Relaxed surfaces of AlCr2 (P-3m1)

Miller indices refer to the conventional cell with roughly a = 4.2 Å, c = 2.6 Å. A slab's termination, or an adsorbate's site, needn't be the most stable one. Unless it was free, the lattice is the bulk crystal's, which may come from another functional.

A (01-11) slab (10 Al and 20 Cr atoms), relaxed in r2SCAN+rVV10:
30
Lattice="4.211 0 0 0 8.9571 0 0 0 22.9058" pbc="T T F"
Al 2.105 4.462 7.103
Al 0 8.941 7.103
Cr 2.105 1.507 7.198
Cr 0 5.986 7.198
Cr 0 2.882 7.35
Cr 2.105 7.36 7.35
Cr 2.105 0.031 9.26
Al 2.105 2.983 9.326
Cr 0 4.509 9.26
Al 0 7.462 9.326
Cr 0 1.402 9.425
Cr 2.105 5.88 9.425
Cr 0 3.009 11.379
Cr 2.105 7.488 11.379
Al 2.105 1.461 11.453
Cr 2.105 4.391 11.527
Al 0 5.939 11.453
Cr 0 8.869 11.527
Cr 0 1.519 13.48
Cr 2.105 5.998 13.48
Cr 2.105 2.89 13.646
Al 0 4.416 13.58
Cr 0 7.369 13.646
Al 2.105 8.895 13.58
Cr 0 0.039 15.555
Cr 2.105 4.518 15.555
Cr 2.105 1.414 15.708
Cr 0 5.892 15.708
Al 0 2.937 15.803
Al 2.105 7.416 15.803

A (10-11) slab (10 Al and 20 Cr atoms), relaxed in r2SCAN+rVV10:
30
Lattice="4.211 0 0 0 8.9571 0 0 0 24.0003" pbc="T T F"
Cr 0 2.773 7.142
Cr 2.105 7.251 7.142
Al 0 0.086 7.674
Al 2.105 4.565 7.674
Cr 2.105 1.991 8.378
Cr 0 6.47 8.378
Cr 0 4.073 9.273
Cr 2.105 8.551 9.273
Al 0 1.505 9.881
Al 2.105 5.984 9.881
Cr 2.105 3.447 10.514
Cr 0 7.926 10.514
Cr 2.105 1.076 11.375
Cr 0 5.555 11.375
Al 0 3.018 12
Al 2.105 7.497 12
Cr 0 0.481 12.625
Cr 2.105 4.96 12.625
Cr 2.105 2.589 13.487
Cr 0 7.068 13.487
Al 2.105 0.052 14.119
Al 0 4.531 14.119
Cr 0 1.963 14.727
Cr 2.105 6.442 14.727
Cr 2.105 4.045 15.622
Cr 0 8.523 15.622
Al 2.105 1.471 16.326
Al 0 5.95 16.326
Cr 0 3.263 16.858
Cr 2.105 7.742 16.858

A (11-20) slab (10 Al and 20 Cr atoms), relaxed in r2SCAN+rVV10:
30
Lattice="5.1993 0 0 0 7.2936 0 0 0 22.7019" pbc="T T F"
Al 0 0 7.107
Al 2.6 0 7.107
Cr 1.528 2.402 7.142
Cr 4.127 2.402 7.142
Cr 1.072 4.892 7.142
Cr 3.672 4.892 7.142
Al 0 3.647 9.204
Al 2.6 3.647 9.204
Cr 0.966 1.21 9.254
Cr 3.566 1.21 9.254
Cr 1.634 6.084 9.254
Cr 4.233 6.084 9.254
Al 0 0 11.351
Al 2.6 0 11.351
Cr 1.648 2.443 11.351
Cr 4.248 2.443 11.351
Cr 0.951 4.85 11.351
Cr 3.551 4.85 11.351
Cr 0.966 1.21 13.448
Cr 3.566 1.21 13.448
Cr 1.634 6.084 13.448
Cr 4.233 6.084 13.448
Al 0 3.647 13.498
Al 2.6 3.647 13.498
Al 0 0 15.595
Al 2.6 0 15.595
Cr 1.528 2.402 15.56
Cr 4.127 2.402 15.56
Cr 1.072 4.892 15.56
Cr 3.672 4.892 15.56

A (0001) slab (4 Al and 8 Cr atoms, net moment 1.5 μB), relaxed in r2SCAN+rVV10 with the first 6 atoms held:
12
Lattice="4.211 0 0 -2.1055 3.6468 0 0 0 23.7148" pbc="T T F"
Cr 0 2.431 9.74
Cr 2.105 1.216 10.412
Al 0 0 11.375
Cr 0 2.431 12.339
Cr 2.105 1.216 13.011
Al 0 0 13.975
Cr 0 2.431 7.174
Cr 2.105 1.216 7.977
Al 0 0 8.634
Cr 0 2.431 15.108
Cr 2.105 1.216 15.506
Al 0 0 16.479

A (01-12) slab (18 Al and 36 Cr atoms), relaxed in r2SCAN+rVV10:
54
Lattice="4.211 0 0 0 15.4861 0 0 0 25.2994" pbc="T T F"
Al 0 0.788 7.189
Cr 2.105 7.222 7.721
Cr 2.105 14.784 7.693
Cr 0 13.479 7.948
Cr 0 5.66 8.003
Al 2.105 4.165 8.276
Al 2.105 11.962 8.265
Cr 0 10.538 8.939
Cr 2.105 1.446 9.02
Cr 0 2.775 8.952
Cr 2.105 9.237 9.224
Al 0 7.822 9.413
Al 0 15.479 9.633
Cr 2.105 6.282 10.072
Cr 2.105 13.986 10.092
Cr 0 4.88 10.329
Cr 0 12.632 10.324
Al 2.105 3.409 10.809
Al 2.105 11.207 10.82
Cr 0 1.958 11.324
Cr 0 9.697 11.338
Cr 2.105 0.593 11.531
Cr 2.105 8.337 11.562
Al 0 6.892 11.98
Al 0 14.61 12.051
Cr 2.105 5.405 12.52
Cr 2.105 13.149 12.533
Cr 0 4.028 12.779
Cr 0 11.769 12.767
Al 2.105 10.309 13.249
Al 2.105 2.54 13.319
Cr 0 1.096 13.737
Cr 0 8.84 13.768
Cr 2.105 7.474 13.975
Cr 2.105 15.221 13.962
Al 0 6.023 14.49
Al 0 13.712 14.479
Cr 2.105 4.553 14.97
Cr 2.105 12.287 14.976
Cr 0 3.151 15.227
Cr 0 10.933 15.207
Al 2.105 9.439 15.666
Al 2.105 1.61 15.886
Cr 0 0.196 16.075
Cr 2.105 6.657 16.347
Cr 0 7.986 16.279
Cr 2.105 14.38 16.36
Al 0 5.267 17.023
Al 0 12.957 17.034
Cr 2.105 3.772 17.296
Cr 2.105 11.439 17.351
Cr 0 2.21 17.578
Cr 0 10.135 17.606
Al 2.105 8.645 18.11
